Relaxed crystal structures

Hf5NiOs4 (P4/mmm), relaxed in r2SCAN:
{"group": "P4/mmm", "cell": {"a": 3.24, "c": 16.086}, "sites": [["Ni", "1a", 0, 0, 0], ["Hf", "2h", 0.5, 0.5, 0.0964], ["Os", "2g", 0, 0, 0.196], ["Hf", "2h", 0.5, 0.5, 0.2982], ["Os", "2g", 0, 0, 0.3988], ["Hf", "1d", 0.5, 0.5, 0.5]]}

Hf4Os3Si (Im-3m), relaxed in r2SCAN:
{"group": "Im-3m", "cell": {"a": 6.507}, "sites": [["Si", "2a", 0, 0, 0], ["Os", "6b", 0, 0.5, 0.5], ["Hf", "8c", 0.25, 0.25, 0.25]]}

Hf5NiOs4 (Cmcm), relaxed in r2SCAN:
{"group": "Cmcm", "cell": {"a": 3.231, "b": 46.209, "c": 4.545}, "sites": [["Os", "4c", 0, 0.025, 0.25], ["Os", "4c", 0, 0.9251, 0.25], ["Os", "4c", 0, 0.1247, 0.25], ["Os", "4c", 0, 0.8245, 0.25], ["Ni", "4c", 0, 0.2178, 0.25], ["Hf", "4c", 0, 0.475, 0.25], ["Hf", "4c", 0, 0.5748, 0.25], ["Hf", "4c", 0, 0.3751, 0.25], ["Hf", "4c", 0, 0.6743, 0.25], ["Hf", "4c", 0, 0.2736, 0.25]]}

Hf4NiIr3 (Amm2), relaxed in r2SCAN:
{"group": "Amm2", "cell": {"a": 4.282, "b": 3.387, "c": 19.208}, "sites": [["Ir", "2a", 0, 0, 0.066], ["Ir", "2b", 0.5, 0, 0.949], ["Ir", "2a", 0, 0, 0.8341], ["Ni", "2b", 0.5, 0, 0.1691], ["Hf", "2a", 0, 0, 0.4436], ["Hf", "2b", 0.5, 0, 0.5675], ["Hf", "2a", 0, 0, 0.6965], ["Hf", "2b", 0.5, 0, 0.3074]]}

HfIr (Cmcm), relaxed in r2SCAN:
{"group": "Cmcm", "cell": {"a": 3.333, "b": 19.634, "c": 4.361}, "sites": [["Hf", "4c", 0, 0.0605, 0.25], ["Hf", "4c", 0, 0.8052, 0.25], ["Ir", "4c", 0, 0.4434, 0.25], ["Ir", "4c", 0, 0.6679, 0.25]]}

Hf5NiIr4 (Cmcm), relaxed in r2SCAN:
{"group": "Cmcm", "cell": {"a": 3.348, "b": 48.704, "c": 4.309}, "sites": [["Ni", "4c", 0, 0.0156, 0.25], ["Ir", "4c", 0, 0.4191, 0.25], ["Ir", "4c", 0, 0.6259, 0.25], ["Ir", "4c", 0, 0.3284, 0.25], ["Ir", "4c", 0, 0.7167, 0.25], ["Hf", "4c", 0, 0.4735, 0.25], ["Hf", "4c", 0, 0.0705, 0.25], ["Hf", "4c", 0, 0.8755, 0.25], ["Hf", "4c", 0, 0.1735, 0.25], ["Hf", "4c", 0, 0.7722, 0.25]]}
